Relaxed structures: CoAl(110) on Nb2C(01−11) (anti-CdI2 structure)

The metal film is strained to fit the substrate, and the learned potential PET-MAD placed it. DFT then relaxed the substrate's upper half and the film's two nearest planes, with the rest of the film rigid.

The substrate's slab alone (20 C and 40 Nb atoms), relaxed in r2SCAN+rVV10:
60
Lattice="-7.8173 -5.6613 0 7.8173 -5.6613 0 0 0 26.5706" pbc="T T F"
C -3.127 -8.785 5.5
C 0 -8.785 5.5
C 3.127 -8.785 5.5
Nb -6.254 -4.595 5.521
Nb -3.127 -4.595 5.521
Nb -0.001 -4.595 5.521
Nb 3.127 -4.595 5.521
Nb 6.253 -4.595 5.521
C -1.564 -3.123 5.5
C 1.563 -3.123 5.5
Nb -4.69 -7.304 5.826
Nb -1.563 -7.304 5.826
Nb 1.564 -7.304 5.826
Nb 4.691 -7.304 5.826
Nb 0 -1.643 5.826
Nb -3.127 -8.972 7.8
Nb 0 -8.972 7.8
Nb 3.127 -8.972 7.8
Nb -1.563 -3.311 7.8
Nb 1.564 -3.311 7.8
C -4.69 -7.437 7.972
C -1.563 -7.437 7.972
C 1.563 -7.437 7.972
C 4.69 -7.437 7.972
C 0 -1.775 7.972
Nb -6.254 -5.909 8.168
Nb -3.127 -5.909 8.168
Nb 0 -5.909 8.168
Nb 3.127 -5.909 8.168
Nb 6.254 -5.909 8.168
Nb -4.69 -7.669 10.154
Nb -1.563 -7.669 10.154
Nb 1.564 -7.669 10.154
Nb 4.69 -7.669 10.154
Nb 0 -2.007 10.154
C -6.254 -6.141 10.35
C -3.127 -6.141 10.35
C 0 -6.141 10.35
C 3.127 -6.141 10.35
C 6.254 -6.141 10.35
Nb 0 -10.267 10.523
Nb -4.69 -4.605 10.523
Nb -1.563 -4.605 10.523
Nb 1.564 -4.605 10.523
Nb 4.691 -4.605 10.523
Nb -6.254 -6.272 12.498
Nb -3.127 -6.272 12.498
Nb 0 -6.272 12.498
Nb 3.127 -6.272 12.498
Nb 6.254 -6.272 12.498
C 0.001 -10.453 12.825
Nb -1.561 -8.981 12.804
Nb 1.566 -8.981 12.804
C -4.689 -4.791 12.825
C -1.562 -4.791 12.825
C 1.565 -4.791 12.825
C 4.692 -4.791 12.825
Nb -3.125 -3.32 12.804
Nb 0.002 -3.32 12.804
Nb 3.129 -3.32 12.804

The strained film alone (32 Al and 32 Co atoms), relaxed in r2SCAN+rVV10:
64
Lattice="-7.8173 -5.6613 0 7.8173 -5.6613 0 0 0 26.5706" pbc="T T F"
Al -2.377 -7.954 15.012
Al 1.532 -7.954 15.012
Al -6.286 -5.124 15.012
Al -2.377 -5.124 15.012
Al 1.532 -5.124 15.012
Al 5.44 -5.124 15.012
Al -2.377 -2.293 15.012
Al 1.532 -2.293 15.012
Co -0.423 -9.372 15.184
Co -4.331 -6.541 15.184
Co -0.423 -6.541 15.184
Co 3.486 -6.541 15.184
Co -4.331 -3.711 15.184
Co -0.423 -3.711 15.184
Co 3.486 -3.711 15.184
Co -0.423 -0.88 15.184
Al -0.423 -10.786 17.084
Co -2.376 -9.371 17.127
Co 1.532 -9.371 17.127
Al -4.331 -7.955 17.084
Al -0.422 -7.955 17.084
Al 3.486 -7.956 17.084
Co -6.285 -6.541 17.127
Co -2.376 -6.541 17.127
Co 1.532 -6.541 17.127
Co 5.441 -6.541 17.127
Al -4.331 -5.125 17.084
Al -0.422 -5.125 17.084
Al 3.486 -5.125 17.084
Co -2.376 -3.71 17.127
Co 1.532 -3.71 17.127
Al -0.422 -2.294 17.084
Co -0.422 -9.371 19.085
Al -2.376 -7.956 19.085
Al 1.532 -7.956 19.085
Co -4.331 -6.541 19.085
Co -0.422 -6.541 19.085
Co 3.487 -6.541 19.085
Al -6.285 -5.125 19.085
Al -2.376 -5.125 19.085
Al 1.532 -5.125 19.085
Al 5.441 -5.125 19.085
Co -4.331 -3.71 19.085
Co -0.422 -3.71 19.085
Co 3.487 -3.71 19.085
Al -2.376 -2.295 19.085
Al 1.532 -2.295 19.085
Co -0.422 -0.879 19.085
Al -0.422 -10.787 21.078
Co -2.376 -9.371 21.078
Co 1.532 -9.371 21.078
Al -4.331 -7.956 21.078
Al -0.422 -7.956 21.078
Al 3.487 -7.956 21.078
Co -6.285 -6.541 21.078
Co -2.376 -6.541 21.078
Co 1.532 -6.541 21.078
Co 5.441 -6.541 21.078
Al -4.331 -5.125 21.078
Al -0.422 -5.125 21.078
Al 3.487 -5.125 21.078
Co -2.376 -3.71 21.078
Co 1.532 -3.71 21.078
Al -0.422 -2.295 21.078
